Relaxed structures from a DFT study of In on Si's site next to interstitial O in Si (Fd-3m)

They can include metastable forms, forms that only their symmetry keeps from distorting, and reference structures, such as a clean host or a free molecule. Many lattices were held, and may come from another functional. Learned potentials proposed many of the starting structures, and made any amorphous part.

A supercell with the defect (1 In, 1 O and 63 Si atoms, charge +1), relaxed in r2SCAN:
65
Lattice="10.8884 0 0 0 0 10.8885 0 -10.8885 0" pbc="T T T"
Si 0.704 -10.224 0.666
Si 3.422 -7.517 0.664
Si 8.855 -7.486 0.674
Si 0.687 -4.776 0.678
Si 6.1 -4.815 0.745
Si 6.283 -10.171 0.804
Si 3.345 -2.192 0.827
Si 8.916 -2.023 0.758
Si 10.23 -8.854 2.023
Si 2.053 -6.152 2.022
Si 4.761 -8.856 2.064
Si 7.503 -6.146 2.058
Si 4.772 -3.477 2.144
Si 10.245 -3.424 2.069
Si 2.035 -0.68 2.073
Si 7.559 -0.696 2.146
Si 3.406 -10.218 3.419
Si 8.884 -10.174 3.437
Si 0.673 -7.48 3.391
Si 6.141 -7.493 3.394
Si 3.37 -4.81 3.431
Si 8.842 -4.761 3.416
Si 0.682 -2.05 3.404
Si 6.126 -2.052 3.439
Si 2.034 -8.833 4.749
Si 4.758 -6.147 4.735
Si 10.227 -0.677 4.734
Si 7.499 -8.807 4.758
Si 10.202 -6.12 4.768
Si 2.009 -3.418 4.751
Si 7.489 -3.402 4.791
Si 4.767 -0.683 4.778
Si 0.637 -10.18 6.084
Si 6.132 -10.159 6.079
Si 8.838 -7.455 6.147
Si 3.378 -7.45 6.091
Si 0.654 -4.758 6.142
Si 6.098 -4.795 6.097
Si 3.35 -2.052 6.072
Si 8.879 -2.013 6.097
Si 4.769 -8.767 7.402
Si 4.602 -3.513 7.386
Si 1.963 -0.681 7.394
Si 7.615 -0.518 7.364
Si 10.218 -8.81 7.481
Si 2.012 -6.13 7.485
Si 7.464 -6.097 7.506
Si 10.191 -3.377 7.499
Si 3.323 -10.13 8.608
In 6.242 -2.144 8.648
Si 8.895 -10.169 8.839
Si 0.68 -7.483 8.838
Si 6.107 -7.481 8.846
Si 0.68 -2.025 8.846
Si 3.365 -4.81 8.851
Si 8.807 -4.716 8.865
O 4.406 -0.352 9.248
Si 2.063 -8.868 10.178
Si 7.503 -8.833 10.178
Si 4.763 -6.127 10.208
Si 10.199 -6.108 10.201
Si 2.033 -3.412 10.189
Si 10.212 -0.676 10.205
Si 7.534 -3.439 10.444
Si 4.885 -0.832 10.731

A supercell with the defect (1 In, 1 O and 63 Si atoms, charge +1), relaxed in HSE06:
65
Lattice="10.8884 0 0 0 0 10.8885 0 -10.8885 0" pbc="T T T"
Si 0.706 -10.225 0.666
Si 3.42 -7.519 0.663
Si 8.856 -7.485 0.676
Si 0.684 -4.778 0.68
Si 6.098 -4.813 0.744
Si 6.302 -10.162 0.821
Si 3.333 -2.207 0.834
Si 8.907 -2.022 0.754
Si 10.232 -8.853 2.022
Si 2.053 -6.154 2.021
Si 4.762 -8.856 2.064
Si 7.503 -6.142 2.054
Si 4.772 -3.481 2.148
Si 10.236 -3.423 2.062
Si 2.035 -0.681 2.074
Si 7.568 -0.698 2.157
Si 3.409 -10.222 3.42
Si 8.892 -10.172 3.443
Si 0.674 -7.482 3.393
Si 6.14 -7.489 3.39
Si 3.368 -4.815 3.434
Si 8.841 -4.762 3.416
Si 0.677 -2.053 3.399
Si 6.127 -2.053 3.441
Si 2.037 -8.837 4.747
Si 4.76 -6.153 4.735
Si 2.001 -3.422 4.744
Si 10.235 -0.678 4.737
Si 7.502 -8.8 4.752
Si 10.204 -6.12 4.766
Si 7.489 -3.404 4.791
Si 4.769 -0.684 4.779
Si 0.645 -10.181 6.09
Si 6.136 -10.152 6.071
Si 3.378 -7.454 6.092
Si 8.836 -7.452 6.148
Si 0.65 -4.759 6.143
Si 6.096 -4.799 6.096
Si 3.343 -2.057 6.063
Si 8.882 -2.014 6.094
Si 7.63 -0.503 7.35
Si 4.773 -8.771 7.401
Si 4.587 -3.524 7.371
Si 1.971 -0.688 7.398
Si 10.222 -8.808 7.478
Si 2.012 -6.134 7.482
Si 7.464 -6.094 7.507
Si 10.186 -3.38 7.5
Si 3.338 -10.144 8.613
In 6.232 -2.133 8.598
Si 8.903 -10.165 8.84
Si 0.68 -7.484 8.84
Si 6.108 -7.481 8.846
Si 0.676 -2.028 8.845
Si 3.362 -4.817 8.851
Si 8.796 -4.708 8.876
O 4.436 -0.347 9.28
Si 2.067 -8.874 10.175
Si 7.508 -8.831 10.175
Si 4.763 -6.129 10.209
Si 10.197 -6.107 10.199
Si 2.028 -3.42 10.185
Si 10.214 -0.677 10.206
Si 7.5 -3.409 10.432
Si 4.863 -0.803 10.779

A supercell with the defect (1 In, 1 O and 63 Si atoms, charge +1), relaxed in PBEsol:
65
Lattice="10.8884 0 0 0 0 10.8885 0 -10.8885 0" pbc="T T T"
Si 0.705 -10.226 0.666
Si 3.423 -7.52 0.665
Si 8.856 -7.484 0.674
Si 0.688 -4.778 0.677
Si 6.096 -4.818 0.747
Si 6.287 -10.17 0.798
Si 3.343 -2.192 0.828
Si 8.921 -2.023 0.764
Si 10.229 -8.855 2.022
Si 2.053 -6.155 2.02
Si 4.761 -8.861 2.061
Si 7.504 -6.144 2.059
Si 4.77 -3.479 2.147
Si 10.249 -3.428 2.073
Si 2.038 -0.679 2.073
Si 7.559 -0.696 2.149
Si 3.406 -10.218 3.42
Si 8.882 -10.169 3.44
Si 0.669 -7.479 3.39
Si 6.141 -7.494 3.391
Si 3.363 -4.812 3.432
Si 8.839 -4.757 3.419
Si 6.122 -2.051 3.438
Si 0.685 -2.049 3.404
Si 2.032 -8.831 4.748
Si 4.755 -6.148 4.733
Si 10.225 -0.677 4.731
Si 7.497 -8.803 4.761
Si 10.199 -6.118 4.768
Si 2.007 -3.419 4.755
Si 7.485 -3.398 4.794
Si 4.765 -0.683 4.78
Si 0.634 -10.178 6.082
Si 6.13 -10.159 6.079
Si 3.376 -7.448 6.093
Si 0.651 -4.758 6.145
Si 6.097 -4.796 6.095
Si 3.352 -2.053 6.074
Si 8.881 -2.014 6.098
Si 8.837 -7.452 6.152
Si 4.771 -8.764 7.401
Si 4.605 -3.511 7.393
Si 1.957 -0.683 7.393
Si 7.624 -0.512 7.361
Si 10.22 -8.807 7.482
Si 2.011 -6.129 7.487
Si 7.462 -6.093 7.509
Si 10.187 -3.378 7.502
Si 3.323 -10.132 8.605
In 6.259 -2.143 8.644
Si 8.899 -10.163 8.842
Si 0.682 -7.484 8.84
Si 6.105 -7.477 8.845
Si 0.676 -2.024 8.847
Si 3.364 -4.808 8.854
Si 8.8 -4.71 8.87
O 4.417 -0.373 9.22
Si 2.065 -8.872 10.178
Si 7.503 -8.827 10.176
Si 4.76 -6.126 10.209
Si 10.197 -6.105 10.198
Si 2.029 -3.41 10.19
Si 10.209 -0.674 10.207
Si 7.529 -3.435 10.45
Si 4.911 -0.861 10.716

A supercell with the defect (1 In, 1 O and 63 Si atoms, charge +1), relaxed in RPBE:
65
Lattice="10.8884 0 0 0 0 10.8885 0 -10.8885 0" pbc="T T T"
Si 0.705 -10.224 0.665
Si 3.421 -7.52 0.664
Si 8.856 -7.484 0.673
Si 0.687 -4.778 0.677
Si 6.094 -4.818 0.749
Si 6.293 -10.169 0.808
Si 3.341 -2.199 0.832
Si 8.919 -2.019 0.764
Si 10.23 -8.854 2.021
Si 2.052 -6.155 2.02
Si 4.761 -8.861 2.06
Si 7.504 -6.145 2.057
Si 10.246 -3.427 2.07
Si 2.039 -0.678 2.071
Si 4.769 -3.481 2.15
Si 7.562 -0.695 2.154
Si 3.407 -10.219 3.42
Si 8.887 -10.169 3.442
Si 0.67 -7.479 3.39
Si 6.14 -7.495 3.388
Si 3.364 -4.815 3.434
Si 8.84 -4.759 3.417
Si 6.124 -2.052 3.439
Si 0.685 -2.049 3.399
Si 2.033 -8.833 4.747
Si 4.758 -6.152 4.731
Si 10.231 -0.678 4.731
Si 7.499 -8.802 4.758
Si 10.2 -6.119 4.768
Si 2.005 -3.42 4.752
Si 7.486 -3.401 4.793
Si 4.766 -0.683 4.781
Si 0.636 -10.177 6.084
Si 6.13 -10.155 6.076
Si 3.375 -7.448 6.091
Si 0.65 -4.757 6.144
Si 6.096 -4.799 6.093
Si 3.347 -2.052 6.071
Si 8.884 -2.014 6.093
Si 8.835 -7.45 6.15
Si 7.634 -0.502 7.349
Si 4.769 -8.764 7.401
Si 4.595 -3.523 7.381
Si 1.959 -0.682 7.394
Si 10.218 -8.806 7.48
Si 2.01 -6.129 7.485
Si 7.461 -6.092 7.509
Si 10.186 -3.378 7.502
Si 3.319 -10.127 8.609
In 6.26 -2.147 8.625
Si 8.901 -10.163 8.842
Si 0.678 -7.48 8.839
Si 6.106 -7.479 8.846
Si 0.677 -2.026 8.846
Si 3.363 -4.812 8.854
Si 8.798 -4.707 8.873
O 4.42 -0.361 9.243
Si 2.059 -8.866 10.177
Si 7.503 -8.83 10.177
Si 4.761 -6.129 10.21
Si 10.195 -6.104 10.198
Si 2.03 -3.413 10.189
Si 10.211 -0.676 10.206
Si 7.527 -3.433 10.457
Si 4.909 -0.857 10.739
